Relaxed crystal structures

CmCoSi (Pnma), relaxed in r2SCAN:
{"group": "Pnma", "cell": {"a": 7.115, "b": 4.306, "c": 6.651}, "sites": [["Cm", "4c", -0.0285, 0.25, 0.179], ["Co", "4c", 0.1444, 0.25, 0.5707], ["Si", "4c", 0.8131, 0.25, 0.6114]]}

YCoSi (P63/mmc), relaxed in r2SCAN:
{"group": "P6_3/mmc", "cell": {"a": 3.891, "c": 8.192}, "sites": [["Y", "2a", 0, 0, 0], ["Co", "2c", "1/3", "2/3", 0.25], ["Si", "2d", "1/3", "2/3", 0.75]]}

YCoSi (P4/nmm), relaxed in r2SCAN:
{"group": "P4/nmm", "origin": 2, "cell": {"a": 4.018, "c": 6.518}, "sites": [["Y", "2c", 0.25, 0.25, 0.3148], ["Co", "2a", 0.75, 0.25, 0], ["Si", "2c", 0.25, 0.25, 0.8148]]}

MnCo2Si2 (C2/m), relaxed in r2SCAN:
{"group": "C2/m", "cell": {"a": 7.085, "b": 3.848, "c": 4.548, "beta": 103.6}, "sites": [["Mn", "2a", 0, 0, 0], ["Co", "4i", 0.2948, 0, 0.7111], ["Si", "4i", 0.3738, 0, 0.2586]]}

MnCo2Si2 (R-3m), no spin, relaxed in r2SCAN:
{"group": "R-3m", "cell": {"a": 3.814, "c": 12.509}, "sites": [["Mn", "3a", 0, 0, 0], ["Co", "6c", 0, 0, 0.2115], ["Si", "6c", 0, 0, 0.4007]]}

Mn3Co2Si (Fd-3m), relaxed in r2SCAN:
{"group": "Fd-3m", "origin": 2, "cell": {"a": 10.583}, "sites": [["Mn", "48f", 0.3172, 0.125, 0.125], ["Co", "32e", 0.2901, 0.2901, 0.2901], ["Si", "16d", 0.5, 0.5, 0.5]]}

Mn2Co2Si (R-3m), relaxed in r2SCAN:
{"group": "R-3m", "cell": {"a": 4.006, "c": 12.484}, "sites": [["Si", "3a", 0, 0, 0], ["Mn", "6c", 0, 0, 0.2003], ["Co", "6c", 0, 0, 0.3971]]}

Mn2Co4Si (R-3m), relaxed in r2SCAN:
{"group": "R-3m", "cell": {"a": 3.979, "c": 17.613}, "sites": [["Si", "3a", 0, 0, 0], ["Mn", "6c", 0, 0, 0.1427], ["Co", "6c", 0, 0, 0.2889], ["Co", "6c", 0, 0, 0.4251]]}
